Relaxed point defects in Na2ZnGeO4 (I-4)

Each is one defect in a periodic cell, named by the atoms that it adds and removes. Nearby atoms may have rearranged, and its site needn't be the most stable one. Unless it was free, the lattice is the bulk crystal's, which may come from another functional.

O in place of one Na atom (Ge8Na15O33Zn8, charge -2, atomic moments summing to 0.9 μB), relaxed in r2SCAN:
64
Lattice="-10.3354 0 0 0 -10.3354 0 -5.1677 -5.1677 7.7796" pbc="T T T"
Na -10.399 -10.163 0.168
Zn -2.383 -7.843 0.239
Na -5.132 -10.449 0.282
O -1.626 -6.081 0.755
O -8.584 -9.066 0.864
O -6.734 -6.271 0.917
O -8.624 -3.952 0.905
O -3.568 -3.917 0.865
O -1.704 -1.113 1.03
O -3.664 -9.045 1.088
O -6.896 -1.183 1.129
Na -10.045 -7.212 1.235
Na -10.434 -2.723 1.454
O -1.318 -8.764 1.673
Ge -2.558 -5.031 1.827
Ge -7.823 -10.237 1.946
Ge -7.7 -5.107 1.865
Na -5.223 -2.643 1.867
Ge -2.56 -10.198 1.999
Na -5.208 -7.633 2.057
O -4.015 -11.217 2.522
O -9.097 -11.151 2.8
O -8.864 -6.035 2.849
O -3.672 -6.016 2.815
O -11.752 -4.094 2.834
O -6.651 -9.311 2.908
O -6.568 -4.177 2.881
Na -2.445 -7.803 3.637
O -12.26 -10.086 3.684
Na -7.769 -12.762 3.781
Na -12.777 -12.554 3.824
Zn -5.145 -10.258 3.772
Zn -10.333 -5.098 3.764
Zn -5.082 -5.069 3.803
Zn -10.379 -10.374 4.037
Na -7.813 -7.73 3.981
O -4.127 -3.629 4.72
O -6.032 -11.66 4.818
O -4.278 -8.784 4.778
O -11.279 -6.516 4.759
O -6.061 -6.469 4.752
O -9.347 -3.737 4.784
O -9.439 -8.926 4.959
O -11.122 -11.701 5.336
Na -7.688 -5.069 5.645
Ge -5.093 -12.856 5.738
Na -12.894 -5.095 5.724
Ge -10.355 -7.646 5.778
Ge -5.169 -7.625 5.78
Na -13.048 -10.162 5.931
Ge -10.153 -13.031 5.971
Na -7.272 -10.461 6.38
O -6.305 -13.813 6.616
O -9.155 -6.652 6.645
O -14.24 -12.01 6.751
O -11.507 -8.512 6.815
O -6.358 -8.446 6.789
O -14.347 -6.673 6.758
O -11.349 -14.018 6.853
O -8.905 -12.154 6.884
Na -10.28 -10.359 7.402
Zn -12.732 -12.889 7.638
Zn -7.833 -7.583 7.742
Zn -12.963 -7.63 7.759

O in place of one Zn atom (Ge8Na16O33Zn7, charge +2), loosely relaxed in r2SCAN:
64
Lattice="-10.3354 0 0 0 -10.3354 0 -5.1677 -5.1677 7.7796" pbc="T T T"
Na -10.261 -5.156 0.024
Na -5.195 -5.173 0.012
Zn -7.755 -2.603 0.098
Na -5.164 -0.224 0.059
O -1.712 -6.294 0.83
O -3.518 -9.196 0.853
O -8.735 -9.15 1.004
O -6.869 -6.335 0.953
O -3.564 -3.925 0.981
O -1.654 -1.193 0.963
O -8.701 -3.956 1.122
O -6.997 -1.27 1.389
Na -5.169 -7.727 1.743
Ge -2.584 -10.332 1.879
Na -10.366 -7.706 1.851
Ge -2.627 -5.157 1.864
Na -10.42 -2.596 1.924
Ge -7.708 -10.129 2.016
Ge -7.772 -5.208 1.988
Na -5.194 -2.647 2.236
O -11.813 -9.238 2.724
O -3.797 -11.216 2.82
O -3.809 -6.118 2.778
O -11.751 -4.281 2.828
O -6.526 -9.232 2.932
O -8.951 -6.178 2.903
O -6.62 -4.31 2.999
O -8.967 -10.885 3.345
Na -2.586 -2.561 3.749
Na -2.696 -7.742 3.821
Zn -10.343 -5.184 3.833
Zn -5.135 -10.276 3.906
Zn -5.14 -5.216 3.88
Na -7.788 -2.576 3.855
O -9.968 -10.153 3.963
Na -7.683 -7.649 4.069
O -6.093 -11.731 4.8
O -9.335 -9.12 4.797
O -11.312 -6.652 4.754
O -4.219 -3.737 4.794
O -9.447 -3.783 4.868
O -11.42 -11.87 5.038
O -4.195 -8.947 4.96
O -6.018 -6.523 5.005
Ge -10.428 -7.788 5.744
Na -12.933 -5.166 5.728
Na -7.725 -5.117 5.723
Ge -5.157 -12.905 5.757
Na -12.888 -10.335 5.812
Ge -10.379 -13.014 5.899
Ge -5.099 -7.746 5.907
Na -7.613 -10.447 6.058
O -9.052 -6.964 6.464
O -6.345 -13.827 6.71
O -14.331 -11.997 6.749
O -9.2 -12.027 6.806
O -11.506 -8.67 6.801
O -6.298 -8.683 6.831
O -14.235 -6.81 6.838
O -11.503 -13.979 6.907
Zn -12.937 -12.909 7.731
Zn -7.746 -12.948 7.716
Zn -7.753 -7.758 7.743
Na -5.191 -5.162 7.692

O in place of one Zn atom (Ge8Na16O33Zn7, charge -2), loosely relaxed in r2SCAN:
64
Lattice="-10.3354 0 0 0 -10.3354 0 -5.1677 -5.1677 7.7796" pbc="T T T"
Na -0.038 -10.327 0.015
Na -0.026 -5.165 0.001
Zn -2.536 -2.653 0.034
Zn -7.929 -2.585 0.016
Na -5.187 -0.053 0.044
Zn -7.808 -7.739 0.084
O -3.485 -9.25 0.788
O -6.924 -1.127 0.833
O -1.652 -6.424 1.019
O -3.535 -4.016 1.017
O -1.623 -1.218 1.028
O -8.724 -9.184 1.085
O -6.86 -6.337 1.094
O -8.803 -3.935 1.078
Na -5.102 -7.796 1.579
Na -5.288 -2.584 1.679
Ge -2.622 -10.343 1.902
Ge -2.611 -5.232 1.922
Ge -7.716 -10.363 1.993
Ge -7.811 -5.098 1.958
Na -10.323 -7.968 2.293
O -3.87 -11.339 2.713
O -6.387 -9.393 2.711
Na -10.464 -2.103 2.652
O -3.869 -6.152 2.79
O -8.971 -6.047 2.912
O -11.802 -4.315 2.917
O -6.568 -4.195 2.871
O -11.985 -9.364 2.961
O -8.608 -11.282 3.16
Na -7.482 -7.628 3.461
Na -2.762 -2.677 3.752
Zn -5.114 -10.353 3.855
Na -2.668 -7.634 3.928
Zn -10.401 -5.21 3.935
Zn -5.186 -5.178 3.871
Na -7.72 -2.726 4.096
O -9.34 -8.26 4.387
O -11.381 -12.11 4.762
O -6.015 -11.773 4.857
O -4.24 -8.932 4.865
O -6.147 -6.564 4.867
O -9.422 -3.92 5.038
O -4.21 -3.86 4.956
Na -12.204 -10.11 5.114
O -11.384 -6.503 5.062
O -9.784 -9.4 5.335
Na -7.883 -10.462 5.362
Ge -5.147 -12.963 5.844
Ge -5.236 -7.788 5.79
Ge -10.397 -13.007 5.873
Ge -10.399 -7.733 5.918
Na -7.823 -5.311 5.943
Na -12.92 -5.143 6.14
O -6.414 -13.911 6.66
O -6.436 -8.761 6.67
O -14.438 -6.811 6.746
O -9.201 -12.017 6.774
O -14.393 -12.056 6.887
O -11.618 -8.615 6.91
O -9.206 -6.902 6.932
O -11.478 -13.84 7.032
Zn -7.734 -12.926 7.712
Na -10.362 -10.326 7.716

O in place of one Zn atom (Ge8Na16O33Zn7, charge -4), loosely relaxed in r2SCAN:
64
Lattice="-10.3354 0 0 0 -10.3354 0 -5.1677 -5.1677 7.7796" pbc="T T T"
Zn -7.766 -7.594 0.082
Na -10.387 -10.417 0.166
Na -10.238 -5.173 0.393
O -3.663 -9.264 0.779
O -8.652 -9.177 0.945
O -6.609 -6.229 0.87
O -1.751 -6.476 0.964
O -8.509 -3.76 1.007
O -1.749 -1.243 0.997
O -6.813 -1.141 0.973
O -3.521 -4.056 1.24
Na -5.131 -2.495 1.646
Ge -7.594 -5.058 1.801
Ge -2.721 -10.366 1.858
Na -5.137 -7.811 1.939
Ge -7.753 -10.357 1.968
Na -10.431 -7.95 1.991
Ge -2.599 -5.338 2.028
Na -10.468 -2.401 2.339
O -8.855 -6.04 2.519
O -12.073 -9.323 2.846
O -3.893 -11.288 2.87
O -6.612 -9.36 2.938
O -11.652 -4.519 2.937
O -6.414 -4.232 2.858
O -8.805 -11.301 2.984
O -3.758 -6.245 3.038
Na -2.74 -2.786 3.554
Na -7.788 -2.805 3.834
Zn -5.206 -10.335 3.944
Na -7.946 -7.762 3.945
Zn -10.36 -5.57 4.044
Zn -5.185 -5.247 3.971
O -10.149 -7.555 4.105
Na -12.685 -7.619 4.243
O -11.305 -12.175 4.509
O -4.264 -8.877 4.834
O -6.136 -11.826 4.851
Na -12.371 -10.267 4.941
O -4.263 -3.778 4.93
O -6.214 -6.613 4.979
O -9.389 -4.06 4.962
Na -8.13 -10.71 5.084
Ge -10.4 -13.09 5.68
O -11.471 -6.228 5.743
Ge -5.2 -12.931 5.879
O -8.93 -8.976 5.948
Ge -5.175 -7.772 5.888
Ge -10.283 -7.697 5.904
Na -13.096 -4.911 6.185
Na -7.828 -5.309 6.274
O -9.165 -12.115 6.538
O -11.607 -8.795 6.552
O -14.354 -6.717 6.727
O -6.352 -13.92 6.816
O -11.564 -13.711 6.87
O -14.431 -11.982 6.882
O -6.114 -8.732 7.019
O -9.28 -6.815 7.183
Na -10.131 -10.283 7.446
Zn -7.889 -8.141 7.512
Zn -12.821 -7.648 7.545
Na -10.544 -5.155 7.548
Zn -7.859 -12.975 7.693

O in place of one Zn atom (Ge8Na16O33Zn7, charge +1, atomic moments summing to 0.9 μB), loosely relaxed in r2SCAN:
64
Lattice="-10.3354 0 0 0 -10.3354 0 -5.1677 -5.1677 7.7796" pbc="T T T"
Na -10.269 -5.173 0.004
Zn -2.585 -2.595 0.01
Zn -7.773 -2.597 0.063
Na -5.204 -0.204 0.061
O -3.527 -9.258 0.788
O -6.87 -6.321 0.946
O -1.7 -6.303 0.857
O -8.737 -9.15 1.024
O -3.57 -3.947 1.007
O -1.635 -1.21 1.009
O -8.721 -3.941 1.101
O -6.974 -1.266 1.321
Na -5.124 -7.73 1.634
Ge -2.603 -10.327 1.876
Na -10.39 -7.74 1.91
Ge -2.626 -5.182 1.882
Ge -7.686 -10.142 2.004
Ge -7.781 -5.187 1.963
Na -10.435 -2.616 1.997
Na -5.204 -2.639 2.212
O -11.872 -9.226 2.744
O -3.806 -11.223 2.829
O -6.448 -9.218 2.828
O -3.82 -6.138 2.791
O -8.957 -6.165 2.874
O -11.775 -4.298 2.87
O -6.626 -4.297 2.97
O -8.795 -10.866 3.416
Na -2.611 -2.576 3.725
Zn -10.341 -5.193 3.837
Na -7.776 -12.941 3.942
Zn -5.14 -10.265 3.891
Na -7.638 -7.651 3.946
Na -2.695 -7.736 3.873
Zn -5.165 -5.222 3.881
O -9.861 -10.071 3.954
O -6.087 -11.718 4.796
O -11.285 -6.654 4.779
O -4.228 -3.735 4.768
O -9.246 -9.042 4.888
O -9.449 -3.802 4.876
O -11.427 -11.906 4.975
O -4.22 -8.937 4.97
O -6.06 -6.524 5.016
Ge -5.154 -12.906 5.744
Na -12.879 -10.349 5.72
Na -12.931 -5.137 5.712
Ge -10.401 -7.788 5.779
Na -7.763 -5.141 5.827
Ge -10.382 -13.01 5.887
Ge -5.133 -7.743 5.912
Na -7.642 -10.462 6.04
O -9.105 -6.929 6.6
O -6.344 -13.835 6.68
O -14.324 -11.993 6.727
O -9.219 -12.034 6.812
O -11.529 -8.684 6.78
O -6.317 -8.688 6.843
O -14.255 -6.79 6.812
O -11.519 -13.969 6.896
Zn -7.739 -12.96 7.724
Zn -12.949 -12.909 7.732
Na -5.201 -5.151 7.714
Na -10.363 -10.332 7.776

O in place of one Zn atom (Ge8Na16O33Zn7, charge -1, atomic moments summing to 0.9 μB), loosely relaxed in r2SCAN:
64
Lattice="-10.3354 0 0 0 -10.3354 0 -5.1677 -5.1677 7.7796" pbc="T T T"
Na -10.233 -5.13 0.013
Zn -2.591 -2.571 0.031
Zn -2.572 -7.853 0.055
Zn -7.883 -2.564 0.109
Na -10.329 -10.42 0.191
O -6.716 -1.065 0.615
O -8.64 -9.106 0.944
O -1.678 -6.294 0.863
O -3.597 -3.993 0.916
O -3.582 -9.221 0.965
O -1.738 -1.171 1.048
O -6.824 -6.316 1.095
O -8.714 -3.972 1.106
Ge -7.649 -10.362 1.763
Na -5.169 -7.781 1.769
Ge -2.632 -5.164 1.859
Na -5.252 -2.552 1.883
Ge -2.661 -10.322 2.024
Ge -7.773 -5.145 2.034
Na -10.351 -7.966 2.147
O -8.735 -11.468 2.517
Na -10.563 -2.241 2.492
O -6.494 -9.449 2.77
O -3.824 -6.111 2.772
O -11.807 -4.236 2.835
O -3.827 -11.339 2.928
O -8.968 -6.12 2.947
O -11.964 -9.318 3.007
O -6.613 -4.206 3.005
Na -7.684 -7.819 3.726
Zn -10.388 -5.108 3.843
Zn -5.225 -10.389 3.921
Na -2.724 -7.636 3.95
Zn -5.157 -5.196 3.877
Na -7.845 -12.863 3.951
Na -2.664 -2.653 3.957
O -9.644 -8.673 4.617
O -11.219 -11.905 4.73
O -6.125 -6.629 4.815
O -6.131 -11.805 4.936
O -4.287 -8.973 4.892
O -11.41 -6.41 4.934
O -9.4 -3.867 4.988
O -4.242 -3.849 4.952
Na -12.617 -10.215 5.194
O -9.47 -9.868 5.219
Na -7.684 -5.195 5.743
Ge -10.349 -12.933 5.833
Ge -5.215 -7.782 5.82
Ge -5.16 -12.968 5.874
Ge -10.537 -7.581 5.9
Na -12.968 -5.115 6.155
Na -7.557 -10.579 6.27
O -14.303 -11.95 6.708
O -11.621 -8.663 6.74
O -9.138 -6.864 6.678
O -14.38 -6.827 6.749
O -11.533 -13.795 6.847
O -6.405 -8.696 6.771
O -6.306 -13.916 6.856
O -9.175 -12.08 6.867
Na -10.221 -5.088 7.545
Na -10.416 -10.35 7.64
Zn -12.934 -12.805 7.776

O in place of one Zn atom (Ge8Na16O33Zn7, charge -3, atomic moments summing to 0.9 μB), loosely relaxed in r2SCAN:
64
Lattice="-10.3354 0 0 0 -10.3354 0 -5.1677 -5.1677 7.7796" pbc="T T T"
Zn -7.771 -7.628 0.056
Na -10.382 -0.102 0.084
Na -10.278 -5.182 0.308
O -3.64 -9.257 0.778
O -8.676 -9.186 0.938
O -6.665 -6.259 0.906
O -1.768 -1.267 0.933
O -6.857 -1.151 0.915
O -1.735 -6.481 0.984
O -8.582 -3.839 1.051
O -3.505 -4.053 1.203
Na -5.161 -2.513 1.675
Ge -2.717 -10.382 1.842
Ge -7.62 -5.093 1.858
Ge -7.766 -10.363 1.951
Na -10.45 -7.99 1.964
Na -5.125 -7.805 1.964
Ge -2.588 -5.324 2.021
Na -10.467 -2.369 2.389
O -8.846 -6.066 2.667
O -3.894 -11.309 2.835
O -12.039 -9.385 2.842
O -6.6 -9.372 2.893
O -11.648 -4.503 2.94
O -6.421 -4.23 2.852
O -8.782 -11.3 3.005
O -3.747 -6.225 3.036
Na -2.737 -2.783 3.592
Zn -5.212 -10.354 3.909
Na -7.761 -2.786 3.864
Na -7.933 -7.785 3.951
Zn -10.28 -5.509 3.981
Zn -5.181 -5.237 3.968
O -10.239 -7.623 4.145
Na -12.701 -7.657 4.2
O -11.307 -12.141 4.523
O -6.125 -11.822 4.849
O -4.265 -8.896 4.798
O -4.256 -3.79 4.94
Na -12.467 -10.29 4.977
O -6.212 -6.604 4.969
O -9.362 -4.01 4.958
Na -8.108 -10.696 5.12
O -11.311 -6.152 5.609
Ge -10.397 -13.062 5.683
Ge -5.174 -7.783 5.846
Ge -5.191 -12.93 5.874
O -8.861 -8.871 5.913
Ge -10.275 -7.696 5.962
Na -13.062 -4.953 6.134
Na -7.84 -5.272 6.264
O -9.183 -12.08 6.568
O -11.611 -8.745 6.579
O -14.31 -6.76 6.671
O -6.352 -13.904 6.815
O -11.568 -13.732 6.842
O -14.411 -11.974 6.859
O -6.137 -8.723 6.975
O -9.336 -6.822 7.257
Na -10.154 -10.279 7.5
Zn -7.83 -8.023 7.595
Zn -12.907 -7.73 7.639
Na -10.537 -5.108 7.629
Zn -7.853 -12.954 7.688

O in place of one Ge atom (Ge7Na16O33Zn8, charge -2), loosely relaxed in r2SCAN:
64
Lattice="-10.3354 0 0 0 -10.3354 0 -5.1677 -5.1677 7.7796" pbc="T T T"
Zn -2.584 -7.92 0.038
Na -10.199 -5.167 0.055
Na -10.468 -10.448 0.295
O -8.62 -9.17 0.763
O -1.66 -6.347 0.815
O -6.767 -6.232 0.94
O -3.553 -3.971 1.003
O -6.74 -1.222 0.959
O -3.523 -9.234 1.112
O -8.601 -3.963 1.074
O -1.7 -1.372 1.373
Ge -7.733 -10.318 1.812
Na -10.276 -7.795 1.849
Na -5.192 -7.739 1.804
Ge -2.592 -5.217 1.841
Na -10.349 -2.716 1.916
Ge -7.71 -5.189 2.017
Ge -2.592 -10.373 2.105
Na -5.139 -2.581 2.147
O -9.041 -11.281 2.529
O -6.578 -9.381 2.76
O -3.712 -6.194 2.82
O -11.689 -4.384 2.814
O -11.681 -9.376 2.922
O -8.95 -6.147 2.886
O -6.608 -4.272 3.077
O -3.749 -11.204 3.181
Na -2.477 -2.665 3.725
Na -7.849 -12.746 3.771
Zn -10.199 -10.318 3.915
Zn -5.318 -10.263 3.91
Zn -5.067 -5.261 3.855
Zn -10.334 -5.237 3.97
Na -12.908 -7.803 4.057
Na -8.26 -7.623 4.691
O -6.06 -6.639 4.793
O -4.197 -3.762 4.809
O -9.41 -3.703 4.773
O -11.274 -11.793 4.867
O -6.116 -11.81 4.866
O -4.319 -8.956 4.966
O -11.56 -6.337 5.047
O -9.059 -9.568 5.119
Na -13.004 -10.439 5.448
Na -7.52 -4.936 5.482
Ge -10.322 -12.93 5.836
Ge -5.121 -12.945 5.809
Ge -5.23 -7.746 5.895
O -10.914 -7.385 5.925
Na -7.519 -10.535 6.234
Na -13.095 -5.036 6.183
O -11.917 -8.41 6.259
O -8.579 -6.429 6.592
O -14.279 -11.965 6.718
O -11.471 -13.873 6.812
O -6.229 -13.884 6.844
O -9.169 -12.114 6.903
O -14.44 -6.761 6.866
Na -10.169 -9.91 7.041
O -6.273 -8.682 6.979
Na -10.224 -5.377 7.494
Zn -12.834 -12.823 7.747
Zn -7.827 -7.641 7.738
Zn -12.978 -7.706 7.774

O in place of one Ge atom (Ge7Na16O33Zn8, charge -4), loosely relaxed in r2SCAN:
64
Lattice="-10.3354 0 0 0 -10.3354 0 -5.1677 -5.1677 7.7796" pbc="T T T"
Zn -2.612 -7.899 0.01
Zn -7.709 -7.728 0.048
Zn -7.762 -2.554 0.046
O -6.616 -4.103 0.134
Na -10.401 -10.426 0.256
Na -10.244 -5.178 0.286
O -8.654 -9.186 0.931
O -1.638 -6.46 0.927
O -3.424 -4 0.851
O -3.579 -9.27 1.009
O -6.733 -1.112 1.016
O -6.771 -6.531 1.151
O -8.841 -3.787 1.312
O -1.636 -1.305 1.251
Ge -7.528 -4.99 1.668
Na -5.228 -2.81 1.69
Ge -2.583 -5.224 1.813
Na -5.163 -7.808 1.918
Ge -2.655 -10.408 2.013
Ge -7.71 -10.306 1.963
Na -10.226 -7.808 2.07
Na -10.41 -2.59 2.18
O -8.98 -11.307 2.687
O -8.846 -6.041 2.698
O -3.74 -6.166 2.78
O -11.717 -4.312 2.752
O -11.789 -9.413 2.883
O -3.822 -11.344 2.979
O -6.566 -9.388 2.969
O -6.532 -4.267 3.011
Na -7.792 -2.573 3.704
Zn -10.217 -5.226 3.754
Zn -5.074 -5.231 3.825
Na -2.587 -2.716 3.828
Zn -10.305 -10.355 3.885
Zn -5.198 -10.366 3.963
Na -12.833 -7.737 4.012
Na -7.895 -7.621 4.165
O -11.298 -11.824 4.806
O -9.169 -9.238 4.758
O -5.93 -6.692 4.801
O -11.65 -6.072 4.779
O -9.413 -3.736 4.794
O -6.138 -11.81 4.935
O -4.214 -3.809 4.937
O -4.122 -9.024 4.96
Na -7.586 -5.082 5.488
Ge -10.332 -12.936 5.816
Ge -5.156 -12.957 5.875
Ge -5.102 -7.836 5.872
O -11.708 -7.107 5.904
Na -7.763 -10.396 6.022
Na -12.719 -10.349 6.044
Na -13.068 -5.148 6.18
Na -10.095 -8.474 6.534
O -8.668 -6.664 6.543
O -11.514 -13.854 6.774
O -6.282 -13.943 6.842
O -9.102 -12.101 6.76
O -14.315 -11.982 6.799
O -6.226 -8.815 6.824
O -14.435 -6.824 6.925
Na -10.373 -5.487 7.193
Zn -7.632 -7.675 7.683

O in place of one Ge atom (Ge7Na16O33Zn8, charge -1, atomic moments summing to 0.9 μB), loosely relaxed in r2SCAN:
64
Lattice="-10.3354 0 0 0 -10.3354 0 -5.1677 -5.1677 7.7796" pbc="T T T"
Zn -2.602 -7.889 0.015
Zn -7.772 -2.496 0.04
Na -10.202 -5.15 0.069
Na -10.443 -10.407 0.249
O -8.608 -9.159 0.803
O -1.676 -6.335 0.813
O -6.754 -6.209 0.903
O -3.538 -9.252 1.044
O -3.56 -3.965 1.023
O -6.718 -1.178 1.025
O -8.591 -3.93 1.082
O -1.716 -1.323 1.256
Na -10.297 -7.771 1.775
Na -5.202 -7.745 1.826
Ge -7.727 -10.285 1.871
Ge -2.593 -5.215 1.857
Na -10.352 -2.661 1.935
Ge -7.704 -5.182 1.994
Ge -2.595 -10.357 2.07
Na -5.14 -2.583 2.21
O -9.014 -11.234 2.651
O -3.716 -6.19 2.831
O -11.686 -4.381 2.826
O -11.683 -9.368 2.896
O -6.638 -9.329 2.889
O -8.936 -6.165 2.853
O -6.604 -4.293 3.075
O -3.737 -11.194 3.154
Na -2.494 -2.672 3.748
Na -7.834 -12.811 3.771
Zn -10.244 -10.29 3.934
Zn -5.29 -10.256 3.926
Zn -10.319 -5.264 3.94
Zn -5.068 -5.254 3.869
Na -12.895 -7.782 4.04
Na -8.057 -7.72 4.486
O -11.255 -11.794 4.831
O -9.409 -3.753 4.795
O -4.209 -3.747 4.814
O -6.126 -11.793 4.859
O -6.04 -6.615 4.856
O -4.282 -8.941 4.965
O -11.507 -6.368 5.106
O -9.195 -9.45 5.213
Na -13.006 -10.455 5.469
Na -7.553 -4.993 5.512
Ge -10.324 -12.943 5.813
Ge -5.143 -12.936 5.81
O -10.856 -7.528 5.781
Ge -5.183 -7.743 5.915
Na -7.553 -10.504 6.207
Na -13.098 -5.024 6.156
O -11.883 -8.412 6.309
O -8.672 -6.601 6.505
O -14.303 -11.968 6.735
O -11.479 -13.863 6.798
O -6.261 -13.886 6.826
O -9.161 -12.086 6.836
O -6.278 -8.685 6.945
O -14.409 -6.761 6.9
Na -10.258 -10.009 7.199
Na -10.242 -5.38 7.459
Zn -12.842 -12.819 7.742
Zn -7.824 -7.705 7.734

O in place of one Ge atom (Ge7Na16O33Zn8, charge -3, atomic moments summing to 0.9 μB), loosely relaxed in r2SCAN:
64
Lattice="-10.3354 0 0 0 -10.3354 0 -5.1677 -5.1677 7.7796" pbc="T T T"
Zn -7.716 -7.732 0.042
Zn -7.83 -2.601 0.138
Na -10.393 -0.093 0.132
O -6.692 -4.146 0.153
Na -10.236 -5.167 0.275
O -8.662 -9.215 0.9
O -1.65 -6.429 0.929
O -3.439 -3.98 0.868
O -3.562 -9.275 0.961
O -6.754 -1.134 0.988
O -6.805 -6.561 1.198
O -1.594 -1.278 1.21
O -8.874 -3.784 1.405
Ge -7.557 -5.016 1.708
Ge -2.601 -5.208 1.826
Na -5.244 -2.792 1.78
Ge -7.706 -10.309 1.942
Na -5.146 -7.805 1.86
Ge -2.63 -10.399 1.976
Na -10.251 -7.792 1.961
Na -10.427 -2.543 2.249
O -8.883 -6.073 2.704
O -8.949 -11.262 2.776
O -3.749 -6.162 2.792
O -11.758 -4.303 2.808
O -3.807 -11.334 2.931
O -11.778 -9.397 2.863
O -6.57 -9.385 2.947
O -6.557 -4.287 3.037
Zn -10.204 -5.157 3.712
Na -7.791 -2.578 3.745
Zn -5.09 -5.238 3.839
Zn -5.184 -10.364 3.923
Zn -10.321 -10.307 3.882
Na -12.874 -7.752 3.948
Na -2.605 -2.679 3.855
Na -7.869 -7.633 4.085
O -11.286 -11.793 4.802
O -9.208 -9.183 4.818
O -5.947 -6.682 4.843
O -11.579 -6.176 4.78
O -9.42 -3.734 4.814
O -6.121 -11.798 4.904
O -4.122 -9.032 4.934
O -4.214 -3.81 4.935
Na -7.61 -5.11 5.506
Ge -10.333 -12.913 5.818
O -11.578 -7.201 5.792
Ge -5.159 -12.949 5.859
Ge -5.083 -7.844 5.857
Na -12.753 -10.357 6.024
Na -7.72 -10.39 6.005
Na -13.041 -5.12 6.137
O -8.697 -6.718 6.569
Na -10.07 -8.607 6.729
O -6.306 -13.924 6.812
O -11.513 -13.849 6.763
O -9.111 -12.058 6.753
O -14.325 -11.986 6.805
O -6.2 -8.804 6.836
O -14.347 -6.844 6.863
Na -10.314 -5.448 7.287
Zn -7.598 -7.683 7.699
Zn -7.78 -13.034 7.769

O in place of one Ge atom (Ge7Na16O33Zn8, charge +1, atomic moments summing to 0.8 μB), loosely relaxed in r2SCAN:
64
Lattice="-10.3354 0 0 0 -10.3354 0 -5.1677 -5.1677 7.7796" pbc="T T T"
Na -5.256 -10.343 0.039
Zn -2.5 -2.631 0.088
O -6.765 -6.314 0.859
O -8.612 -3.973 0.885
O -8.67 -9.175 0.988
O -3.536 -9.184 0.965
O -1.681 -6.341 0.969
O -3.491 -3.99 1.102
O -6.847 -1.216 1.12
O -1.577 -1.237 1.126
Na -10.357 -7.763 1.765
Ge -7.706 -5.179 1.848
Ge -2.591 -10.34 1.93
Na -5.184 -7.742 1.934
Ge -7.766 -10.302 2.012
Ge -2.601 -5.237 2.006
Na -5.125 -2.567 2.024
Na -10.303 -2.632 2.128
O -11.745 -9.348 2.825
O -8.92 -6.13 2.75
O -6.568 -4.255 2.847
O -3.758 -11.24 2.922
O -6.606 -9.345 2.954
O -3.774 -6.174 2.952
O -8.929 -11.159 3.061
O -11.764 -4.417 3.084
Na -2.605 -2.616 3.836
Zn -10.475 -10.323 3.873
Zn -5.191 -10.329 3.89
Na -2.616 -7.845 3.924
Zn -10.213 -5.254 3.887
Zn -5.198 -5.194 3.885
Na -7.716 -2.582 3.866
Na -7.856 -7.711 3.979
O -9.39 -3.775 4.83
O -4.269 -3.764 4.85
O -11.302 -11.766 4.862
O -6.1 -11.746 4.89
O -4.254 -8.963 4.917
O -11.165 -6.81 4.869
O -6.144 -6.579 4.895
O -9.707 -8.772 5.028
Na -12.938 -5.137 5.656
Ge -10.342 -12.945 5.795
Ge -5.172 -12.931 5.837
Na -13.015 -10.44 5.771
O -10.528 -7.822 5.78
Ge -5.181 -7.753 5.822
Na -7.692 -5.084 5.848
Na -7.683 -10.406 5.867
O -11.589 -8.571 6.439
O -11.526 -13.904 6.709
O -9.165 -11.992 6.728
O -14.301 -6.775 6.694
O -6.337 -13.848 6.819
O -14.329 -12.017 6.802
O -6.341 -8.705 6.786
O -8.887 -6.572 7.089
Zn -12.894 -12.953 7.746
Na -10.278 -10.239 7.655
Zn -7.784 -12.927 7.769
Na -15.49 -10.344 7.777
Zn -12.956 -7.636 7.77
Na -5.165 -5.194 7.777

Na in place of one Ge atom (Ge7Na17O32Zn8, charge -3), loosely relaxed in r2SCAN:
64
Lattice="-10.3354 0 0 0 -10.3354 0 -5.1677 -5.1677 7.7796" pbc="T T T"
Na -0.015 -10.3 0.006
Zn -2.512 -7.783 0.06
Zn -7.823 -7.713 0.06
Na -5.145 -10.208 0.171
Na -5.186 -5.294 0.189
O -3.36 -4.1 0.73
O -6.97 -1.061 0.73
O -8.795 -9.067 1.08
O -1.537 -6.432 1.083
O -8.819 -4.003 1.121
Na -5.169 -2.582 1.115
O -1.52 -1.164 1.128
O -3.449 -9.065 1.192
O -6.89 -6.433 1.197
Ge -7.815 -10.335 1.873
Na -5.169 -7.751 1.942
Ge -2.517 -5.162 1.874
Na -10.335 -2.583 1.941
Ge -2.581 -10.395 2.013
Ge -7.757 -5.1 2.014
O -6.483 -9.469 2.694
O -3.854 -6.027 2.688
O -8.915 -11.4 2.76
O -3.849 -11.375 2.808
Na -10.334 -7.747 2.771
O -11.753 -4.101 2.764
O -6.487 -4.119 2.805
O -11.854 -9.55 3.154
O -8.815 -5.941 3.163
Na -7.624 -7.769 3.708
Na -2.714 -7.727 3.703
Zn -5.202 -10.403 3.829
Zn -5.134 -5.093 3.825
Na -7.718 -12.901 3.891
Zn -10.222 -10.395 3.948
Na -2.614 -2.594 3.885
Zn -10.451 -5.103 3.962
O -9.111 -9.05 4.543
O -11.564 -6.448 4.552
O -4.28 -8.935 4.782
O -6.049 -6.564 4.777
O -11.257 -11.791 4.892
O -9.411 -3.705 4.898
O -6.128 -11.704 4.953
O -4.205 -3.794 4.95
Na -7.879 -5.287 5.649
Na -12.783 -10.212 5.654
Ge -5.165 -12.917 5.833
Na -10.335 -7.752 5.834
Ge -5.166 -7.748 5.771
Ge -10.334 -12.913 5.898
Na -7.874 -10.197 6.014
Na -12.799 -5.294 6.02
O -6.377 -13.876 6.716
O -14.286 -11.954 6.71
O -6.292 -8.671 6.77
O -14.38 -6.825 6.776
O -11.519 -13.797 6.889
O -9.148 -12.028 6.889
O -11.633 -8.975 7.125
O -9.032 -6.524 7.115
Zn -12.981 -7.863 7.711
Zn -7.688 -7.635 7.713
Na -15.489 -10.367 7.773
